Relaxed structures from a DFT study of AlHBr2 adsorbed on Mo(110)

They can include metastable forms and reference structures, such as a clean host or a free molecule. Learned potentials proposed many of the starting structures, and made any amorphous part.

A slab (AlBr2HMo64), relaxed in rev-vdW-DF2 with the first 32 atoms held:
68
Lattice="10.9074 0 0 -3.6358 10.2836 0 0 0 22.5" pbc="T T F"
Mo 0 0 6
Mo 2.727 0 6
Mo 5.454 0 6
Mo 8.181 0 6
Mo -0.909 2.571 6
Mo 1.818 2.571 6
Mo 4.545 2.571 6
Mo 7.272 2.571 6
Mo -1.818 5.142 6
Mo 0.909 5.142 6
Mo 3.636 5.142 6
Mo 6.363 5.142 6
Mo -2.727 7.713 6
Mo 0 7.713 6
Mo 2.727 7.713 6
Mo 5.454 7.713 6
Mo 0.909 1.285 8.226
Mo 3.636 1.285 8.226
Mo 6.363 1.285 8.226
Mo 9.089 1.285 8.226
Mo 0 3.856 8.226
Mo 2.727 3.856 8.226
Mo 5.454 3.856 8.226
Mo 8.181 3.856 8.226
Mo -0.909 6.427 8.226
Mo 1.818 6.427 8.226
Mo 4.545 6.427 8.226
Mo 7.272 6.427 8.226
Mo -1.818 8.998 8.226
Mo 0.909 8.998 8.226
Mo 3.636 8.998 8.226
Mo 6.363 8.998 8.226
Mo 5.458 0.015 10.437
Mo 1.809 2.558 10.438
Mo 3.624 5.133 10.436
Mo 9.069 5.132 10.437
Mo 5.459 7.724 10.441
Mo 8.178 0.005 10.467
Mo -0.91 2.573 10.467
Mo 4.546 2.566 10.466
Mo 7.267 2.574 10.465
Mo 0.899 5.149 10.481
Mo 6.359 5.148 10.464
Mo -2.718 7.707 10.472
Mo 0.008 7.705 10.483
Mo 2.722 7.714 10.475
Mo -0.902 10.278 10.468
Mo 7.274 10.275 10.464
Mo 0.924 1.298 12.605
Mo 3.656 1.269 12.611
Mo 6.363 1.283 12.609
Mo 9.093 1.294 12.596
Mo 2.708 3.832 12.61
Mo 5.445 3.824 12.616
Mo -0.012 3.857 12.595
Mo 8.164 3.856 12.605
Mo -0.941 6.437 12.632
Mo 7.318 6.42 12.607
Mo 0.893 9.02 12.622
Mo 3.634 9.034 12.591
Mo 6.365 9.004 12.597
Mo -1.887 9.053 12.615
Mo 1.887 6.356 12.688
Mo 4.57 6.474 12.656
H 4.864 6.52 14.459
Al 3.704 5.148 14.692
Br 0.495 7.37 14.705
Br 3.518 4.946 16.948

A slab (AlBr2HMo64), relaxed in rev-vdW-DF2 with the first 32 atoms held:
68
Lattice="10.9074 0 0 -3.6358 10.2836 0 0 0 22.5" pbc="T T F"
Mo 0 0 6
Mo 2.727 0 6
Mo 5.454 0 6
Mo 8.181 0 6
Mo -0.909 2.571 6
Mo 1.818 2.571 6
Mo 4.545 2.571 6
Mo 7.272 2.571 6
Mo -1.818 5.142 6
Mo 0.909 5.142 6
Mo 3.636 5.142 6
Mo 6.363 5.142 6
Mo -2.727 7.713 6
Mo 0 7.713 6
Mo 2.727 7.713 6
Mo 5.454 7.713 6
Mo 0.909 1.285 8.226
Mo 3.636 1.285 8.226
Mo 6.363 1.285 8.226
Mo 9.089 1.285 8.226
Mo 0 3.856 8.226
Mo 2.727 3.856 8.226
Mo 5.454 3.856 8.226
Mo 8.181 3.856 8.226
Mo -0.909 6.427 8.226
Mo 1.818 6.427 8.226
Mo 4.545 6.427 8.226
Mo 7.272 6.427 8.226
Mo -1.818 8.998 8.226
Mo 0.909 8.998 8.226
Mo 3.636 8.998 8.226
Mo 6.363 8.998 8.226
Mo 4.528 2.547 10.433
Mo -2.71 7.737 10.43
Mo 5.458 -0.001 10.466
Mo 10.901 0.004 10.465
Mo 1.816 2.575 10.466
Mo 7.271 2.57 10.468
Mo 9.984 2.578 10.475
Mo 0.905 5.14 10.462
Mo 3.635 5.141 10.468
Mo 6.356 5.133 10.452
Mo 9.078 5.143 10.473
Mo 0.006 7.708 10.465
Mo 2.738 7.701 10.475
Mo 5.459 7.702 10.473
Mo -0.914 10.277 10.466
Mo 4.544 10.279 10.462
Mo 5.418 3.807 12.547
Mo 0.918 1.288 12.605
Mo 3.642 1.294 12.595
Mo 6.361 1.278 12.607
Mo 9.089 1.266 12.604
Mo -0.002 3.859 12.597
Mo 2.72 3.852 12.607
Mo -0.871 6.43 12.603
Mo 1.799 6.42 12.604
Mo 7.318 6.493 12.581
Mo -1.806 9.014 12.579
Mo 0.909 9.007 12.605
Mo 3.639 8.998 12.597
Mo 6.353 9.035 12.602
Mo 8.191 3.813 12.71
Mo 4.501 6.422 12.709
H 7.431 6.644 14.412
Al 6.41 5.208 14.623
Br 8.078 3.791 15.593
Br 4.519 6.317 15.59

A slab (AlBr2HMo64), relaxed in rev-vdW-DF2 with the first 32 atoms held:
68
Lattice="10.9074 0 0 -3.6358 10.2836 0 0 0 22.5" pbc="T T F"
Mo 0 0 6
Mo 2.727 0 6
Mo 5.454 0 6
Mo 8.181 0 6
Mo -0.909 2.571 6
Mo 1.818 2.571 6
Mo 4.545 2.571 6
Mo 7.272 2.571 6
Mo -1.818 5.142 6
Mo 0.909 5.142 6
Mo 3.636 5.142 6
Mo 6.363 5.142 6
Mo -2.727 7.713 6
Mo 0 7.713 6
Mo 2.727 7.713 6
Mo 5.454 7.713 6
Mo 0.909 1.285 8.226
Mo 3.636 1.285 8.226
Mo 6.363 1.285 8.226
Mo 9.089 1.285 8.226
Mo 0 3.856 8.226
Mo 2.727 3.856 8.226
Mo 5.454 3.856 8.226
Mo 8.181 3.856 8.226
Mo -0.909 6.427 8.226
Mo 1.818 6.427 8.226
Mo 4.545 6.427 8.226
Mo 7.272 6.427 8.226
Mo -1.818 8.998 8.226
Mo 0.909 8.998 8.226
Mo 3.636 8.998 8.226
Mo 6.363 8.998 8.226
Mo 1.828 2.586 10.431
Mo -1.812 5.156 10.434
Mo 5.445 7.705 10.443
Mo 1.8 10.273 10.438
Mo 8.168 0.008 10.476
Mo 10.898 -0.001 10.459
Mo 4.552 2.565 10.47
Mo 7.282 2.565 10.483
Mo 9.985 2.584 10.471
Mo 0.908 5.144 10.464
Mo 3.646 5.14 10.46
Mo 6.373 5.13 10.466
Mo -2.724 7.707 10.461
Mo -0.006 7.716 10.473
Mo 2.723 7.714 10.466
Mo -0.902 10.282 10.466
Mo 0.939 1.333 12.572
Mo 3.657 1.263 12.619
Mo 6.329 1.287 12.625
Mo 2.724 3.844 12.596
Mo -0.007 3.869 12.603
Mo 5.388 3.917 12.613
Mo 8.179 3.871 12.632
Mo -0.89 6.417 12.601
Mo 1.831 6.419 12.603
Mo 4.541 6.447 12.601
Mo 7.305 6.393 12.606
Mo 0.893 8.995 12.609
Mo 3.616 8.998 12.597
Mo 6.325 8.972 12.621
Mo 9.157 1.232 12.72
Mo -1.821 8.998 12.674
H 7.589 8.076 13.753
Al 0 0.139 14.663
Br 7.716 2.247 14.717
Br 7.279 10.182 16.921

A slab (AlBr2HMo64), relaxed in rev-vdW-DF2 with the first 32 atoms held:
68
Lattice="10.9074 0 0 -3.6358 10.2836 0 0 0 22.5" pbc="T T F"
Mo 0 0 6
Mo 2.727 0 6
Mo 5.454 0 6
Mo 8.181 0 6
Mo -0.909 2.571 6
Mo 1.818 2.571 6
Mo 4.545 2.571 6
Mo 7.272 2.571 6
Mo -1.818 5.142 6
Mo 0.909 5.142 6
Mo 3.636 5.142 6
Mo 6.363 5.142 6
Mo -2.727 7.713 6
Mo 0 7.713 6
Mo 2.727 7.713 6
Mo 5.454 7.713 6
Mo 0.909 1.285 8.226
Mo 3.636 1.285 8.226
Mo 6.363 1.285 8.226
Mo 9.089 1.285 8.226
Mo 0 3.856 8.226
Mo 2.727 3.856 8.226
Mo 5.454 3.856 8.226
Mo 8.181 3.856 8.226
Mo -0.909 6.427 8.226
Mo 1.818 6.427 8.226
Mo 4.545 6.427 8.226
Mo 7.272 6.427 8.226
Mo -1.818 8.998 8.226
Mo 0.909 8.998 8.226
Mo 3.636 8.998 8.226
Mo 6.363 8.998 8.226
Mo 5.47 0.004 10.461
Mo 8.189 0.005 10.464
Mo -0.91 2.572 10.475
Mo 1.824 2.567 10.458
Mo 4.542 2.572 10.458
Mo 7.268 2.574 10.467
Mo 0.907 5.132 10.464
Mo 3.63 5.149 10.467
Mo 6.362 5.142 10.457
Mo 9.086 5.145 10.467
Mo -2.729 7.715 10.458
Mo 0.002 7.697 10.461
Mo 2.712 7.723 10.475
Mo 5.445 7.715 10.467
Mo -3.63 10.279 10.458
Mo -0.903 10.28 10.458
Mo 0.913 1.282 12.596
Mo 3.621 1.316 12.614
Mo 6.356 1.32 12.589
Mo 9.096 1.302 12.583
Mo -0.014 3.845 12.583
Mo 2.744 3.813 12.604
Mo 5.457 3.867 12.605
Mo 8.17 3.863 12.61
Mo -0.944 6.422 12.589
Mo 4.56 6.417 12.586
Mo 7.263 6.421 12.605
Mo -1.851 9.002 12.614
Mo 6.409 8.996 12.603
Mo 0.829 9.055 12.637
Mo 1.813 6.345 12.654
Mo 3.712 9.031 12.653
H 0.652 9.178 14.523
Al 2.088 8.164 14.672
Br 1.661 6.003 15.511
Br 3.982 9.281 15.515

A slab (AlBr2HMo64), relaxed in rev-vdW-DF2 with the first 32 atoms held:
68
Lattice="10.9074 0 0 -3.6358 10.2836 0 0 0 22.5" pbc="T T F"
Mo 0 0 6
Mo 2.727 0 6
Mo 5.454 0 6
Mo 8.181 0 6
Mo -0.909 2.571 6
Mo 1.818 2.571 6
Mo 4.545 2.571 6
Mo 7.272 2.571 6
Mo -1.818 5.142 6
Mo 0.909 5.142 6
Mo 3.636 5.142 6
Mo 6.363 5.142 6
Mo -2.727 7.713 6
Mo 0 7.713 6
Mo 2.727 7.713 6
Mo 5.454 7.713 6
Mo 0.909 1.285 8.226
Mo 3.636 1.285 8.226
Mo 6.363 1.285 8.226
Mo 9.089 1.285 8.226
Mo 0 3.856 8.226
Mo 2.727 3.856 8.226
Mo 5.454 3.856 8.226
Mo 8.181 3.856 8.226
Mo -0.909 6.427 8.226
Mo 1.818 6.427 8.226
Mo 4.545 6.427 8.226
Mo 7.272 6.427 8.226
Mo -1.818 8.998 8.226
Mo 0.909 8.998 8.226
Mo 3.636 8.998 8.226
Mo 6.363 8.998 8.226
Mo 7.277 2.571 10.444
Mo -1.812 5.156 10.433
Mo 1.812 10.269 10.434
Mo -0.007 0.021 10.458
Mo 2.721 0.003 10.467
Mo -0.902 2.568 10.458
Mo 1.813 2.571 10.461
Mo 4.539 2.573 10.464
Mo 0.91 5.139 10.463
Mo 3.629 5.129 10.461
Mo 6.352 5.156 10.479
Mo -0.002 7.711 10.454
Mo 2.731 7.706 10.467
Mo 5.452 7.712 10.479
Mo 8.17 7.722 10.478
Mo 4.553 10.276 10.459
Mo 0.907 1.3 12.603
Mo 3.625 1.298 12.609
Mo 6.344 1.254 12.588
Mo 0.019 3.849 12.609
Mo 2.709 3.871 12.627
Mo 8.205 3.883 12.583
Mo -0.921 6.44 12.603
Mo 7.354 6.381 12.642
Mo 1.8 6.456 12.603
Mo -1.792 8.998 12.594
Mo 0.901 9.009 12.599
Mo 3.587 9.031 12.621
Mo 6.311 9.037 12.632
Mo 9.079 1.277 12.662
Mo 5.484 3.797 12.651
Mo 4.493 6.462 12.664
H 4.166 4.743 13.709
Al 7.271 2.581 14.66
Br 6.041 7.346 14.712
Br 7.238 2.591 16.933
